Relaxed surfaces of PtLi2Si3 (P63/mmc)

Miller indices refer to the conventional cell with roughly a = 5.0 Å, c = 8.1 Å. A slab's termination, or an adsorbate's site, needn't be the most stable one. Unless it was free, the lattice is the bulk crystal's, which may come from another functional.

A (10-12) slab (16 Li, 8 Pt and 24 Si atoms), relaxed in r2SCAN:
48
Lattice="5.0544 0 0 0 11.725 0 0 0 25.6633" pbc="T T F"
Li 0 11.543 7.235
Si 1.289 9.095 7.515
Si 3.766 9.095 7.515
Li 2.527 6.437 7.761
Si 0 2.809 8.007
Pt 2.527 10.898 8.604
Pt 0 5.034 8.689
Si 0 7.496 8.778
Li 2.527 3.608 8.981
Si 1.227 1.172 9.306
Si 3.827 1.172 9.306
Li 0 10.203 9.803
Li 2.527 8.469 10.081
Si 1.344 5.929 10.442
Si 3.71 5.929 10.442
Li 0 3.261 10.749
Si 2.527 11.214 10.995
Pt 2.527 1.894 11.375
Pt 0 7.763 11.382
Si 2.527 4.321 11.782
Li 0 0.481 11.951
Si 1.324 9.649 12.317
Si 3.731 9.649 12.317
Li 2.527 7.05 12.725
Li 0 5.246 12.938
Si 1.203 2.647 13.346
Si 3.851 2.647 13.346
Li 2.527 0.09 13.712
Si 0 7.975 13.882
Pt 2.527 4.533 14.281
Pt 0 10.402 14.288
Si 0 1.083 14.669
Li 2.527 9.035 14.915
Si 1.183 6.367 15.221
Si 3.871 6.367 15.221
Li 0 3.828 15.582
Li 2.527 2.093 15.861
Si 1.3 11.125 16.357
Si 3.755 11.125 16.357
Li 0 8.688 16.682
Si 2.527 4.8 16.886
Pt 2.527 7.263 16.974
Pt 0 1.399 17.059
Si 2.527 9.487 17.656
Li 0 5.859 17.902
Si 1.239 3.201 18.149
Si 3.816 3.201 18.149
Li 2.527 0.754 18.428

A (10-11) slab (24 Li, 12 Pt and 36 Si atoms), relaxed in r2SCAN:
72
Lattice="9.2941 0 0 -2.7488 9.728 0 0 0 25.6716" pbc="T T F"
Si 5.398 4.158 7.43
Si 4.09 9.025 7.406
Li 2.683 3.44 7.647
Li 1.349 8.206 7.636
Pt 6.316 9.666 7.565
Li 7.351 2.082 8.054
Li 5.99 6.943 8.061
Si 0.907 1.645 8.691
Si 0.216 4.031 8.745
Si -0.458 6.409 8.748
Si -1.119 8.799 8.694
Si 5.562 0.206 9.249
Pt 3.171 0.895 9.165
Si 4.872 2.723 9.219
Si 4.224 5.093 9.24
Pt 1.845 5.775 9.196
Si 3.489 7.61 9.265
Li 6.914 4.579 9.786
Li 5.443 9.419 9.953
Si -0.454 2.536 10.494
Si -1.802 7.332 10.496
Li 0.923 8.133 10.534
Li 2.274 3.278 10.554
Pt 6.506 1.842 10.935
Pt 5.152 6.706 10.945
Li 1.444 0.403 11.342
Si 4.175 1.193 11.34
Li 0.07 5.276 11.353
Si 2.842 6.043 11.365
Li 4.737 3.963 11.913
Li 3.346 8.825 11.953
Si 8.191 0.94 12.542
Si 7.457 3.485 12.534
Si 6.806 5.8 12.544
Si 6.101 8.348 12.552
Pt 0.517 2.783 12.836
Pt -0.843 7.629 12.835
Si 2.867 2.064 13.119
Si 2.162 4.612 13.127
Si 1.511 6.927 13.138
Si 0.776 9.472 13.13
Li 5.621 1.588 13.719
Li 4.231 6.449 13.759
Li 0.978 0.282 14.329
Si 6.125 4.37 14.306
Li -0.397 5.136 14.318
Si 4.792 9.22 14.332
Pt 3.815 3.707 14.726
Pt 2.462 8.571 14.737
Li 8.045 2.279 15.138
Li 6.693 7.134 15.118
Si 1.476 3.081 15.176
Si 0.128 7.877 15.177
Li 3.524 0.993 15.719
Li 2.053 5.833 15.886
Si 6.154 0.479 16.422
Si 5.478 2.803 16.406
Si 4.744 5.319 16.432
Pt 7.122 4.638 16.475
Si 4.095 7.689 16.453
Pt 5.796 9.517 16.507
Si 0.131 4.004 16.924
Si -0.543 6.381 16.927
Si 0.793 1.613 16.978
Si -1.234 8.767 16.981
Li 2.977 3.47 17.611
Li 1.616 8.331 17.618
Li 7.619 2.207 18.036
Li 6.284 6.972 18.025
Pt 2.652 0.746 18.106
Si 3.569 6.254 18.241
Si 4.877 1.387 18.266

A (11-22) slab (20 Li, 10 Pt and 30 Si atoms), relaxed in r2SCAN:
60
Lattice="8.7546 0 0 0 9.2941 0 0 0 24.8241" pbc="T T F"
Si 2.93 3.378 7.178
Li 7.104 4.625 7.924
Li 5.968 9.224 7.932
Si 0.895 2.627 8.133
Si 3.733 7.433 8.082
Si 8.065 7.45 8.168
Si 4.97 2.737 8.252
Pt 4.231 5.057 8.34
Pt 8.681 0.412 8.433
Li 2.918 0.721 8.374
Li 1.434 5.459 8.397
Si 7.191 2.164 9.078
Si 5.9 6.766 9.104
Li 2.879 3.305 10.054
Li 1.374 7.967 10.058
Si 5.147 1.46 10.225
Si 7.976 6.151 10.175
Pt 8.715 3.792 10.257
Si 3.511 6.162 10.325
Si 0.838 1.47 10.369
Pt 4.39 8.416 10.375
Li 5.795 4.196 10.525
Li 7.283 8.781 10.565
Si 1.492 5.426 11.326
Si 2.866 0.789 11.366
Li 7.318 1.99 12.102
Li 5.801 6.631 12.108
Si 3.566 4.777 12.31
Si 0.809 0.109 12.384
Pt 4.377 2.422 12.412
Si 7.945 4.735 12.441
Pt 0 7.069 12.412
Si 5.188 0.067 12.514
Li 1.436 2.854 12.722
Li 2.953 7.507 12.716
Si 5.888 4.055 13.458
Si 7.263 8.712 13.498
Li 2.959 0.648 14.299
Li 1.472 5.357 14.259
Pt 4.365 5.723 14.449
Si 7.917 3.374 14.455
Si 5.243 7.976 14.5
Pt 0.039 1.052 14.567
Si 3.608 3.384 14.599
Si 0.779 7.987 14.649
Li 5.875 1.539 14.77
Li 7.38 6.171 14.766
Si 1.564 2.68 15.746
Si 2.854 7.373 15.72
Pt 0.074 4.433 16.391
Li 7.32 8.679 16.427
Li 5.837 4.123 16.45
Pt 4.523 9.082 16.484
Si 3.785 2.107 16.572
Si 7.859 2.217 16.691
Si 0.69 6.688 16.656
Si 5.022 6.705 16.742
Li 1.651 0.219 16.9
Li 2.787 4.914 16.892
Si 5.825 1.466 17.646

A (20-23) slab (28 Li, 14 Pt and 42 Si atoms), relaxed in r2SCAN with the first 33 atoms held:
84
Lattice="5.0544 0 0 2.5272 20.3905 0 0 0 27.1598" pbc="T T F"
Si 3.864 15.747 11.24
Si 6.245 15.747 11.24
Li 2.527 8.403 11.678
Li 5.054 1.815 11.854
Pt 2.527 17.736 11.906
Li 2.527 13.266 11.957
Li 5.054 6.678 12.133
Si 3.864 19.724 12.571
Si 6.245 19.724 12.571
Si 5.054 9.448 12.668
Pt 5.054 11.933 12.743
Si 5.054 14.419 12.818
Si 1.191 4.142 12.914
Si 3.864 4.142 12.914
Li 5.054 17.189 13.352
Li 2.527 10.601 13.528
Li 2.527 1.661 13.632
Pt 2.527 6.131 13.58
Li 2.527 15.464 13.807
Si 1.191 8.12 14.245
Si 3.864 8.12 14.245
Si 2.527 18.234 14.342
Pt 5.054 0.329 14.417
Si 5.054 2.814 14.492
Si 3.718 12.928 14.589
Si 6.391 12.928 14.589
Li 5.054 5.584 15.027
Li 5.054 19.387 15.203
Li 5.054 10.447 15.306
Pt 5.054 14.917 15.254
Li 2.527 3.859 15.482
Si 3.718 16.905 15.92
Si 6.391 16.905 15.92
Li 5.055 0.441 7.267
Si 5.053 3.26 7.536
Si 3.821 18.482 7.902
Si 6.287 18.481 7.902
Li 2.528 4.504 8.444
Li 5.054 15.886 8.499
Pt 2.527 0.031 8.748
Li 2.527 9.339 8.931
Si 1.235 2.105 9.167
Si 3.819 2.105 9.167
Si 2.527 12.353 9.278
Si 2.528 17.095 9.37
Si 1.259 6.94 9.544
Si 3.796 6.94 9.544
Pt 2.527 14.647 9.612
Li 2.527 19.893 10.031
Li 5.055 4.432 10.138
Li 5.054 13.284 10.136
Pt 5.054 8.859 10.342
Li 5.055 18.213 10.535
Si 3.751 10.931 10.806
Si 6.358 10.931 10.806
Si 2.527 0.699 11.043
Pt 2.527 3.131 11.085
Si 2.527 5.6 11.103
Si 2.528 6.662 16.06
Pt 2.527 9.146 16.072
Si 2.527 11.575 16.119
Si 1.308 1.327 16.347
Si 3.747 1.327 16.347
Li 2.527 14.431 16.625
Pt 5.055 3.398 16.824
Li 5.055 7.948 16.856
Li 2.527 19.367 17.021
Li 5.055 12.743 17.15
Pt 5.054 18.004 17.546
Si 1.307 5.273 17.639
Si 3.748 5.272 17.64
Si 5.054 15.557 17.784
Si 5.054 20.299 17.881
Si 3.832 10.18 17.998
Si 6.278 10.18 17.998
Li 2.527 2.859 18.249
Pt 2.528 12.238 18.436
Li 2.527 7.768 18.713
Li 2.527 16.762 18.662
Pt 5.055 6.639 19.032
Si 3.762 14.174 19.264
Si 6.348 14.175 19.263
Si 5.056 8.898 19.631
Li 5.054 11.797 19.917
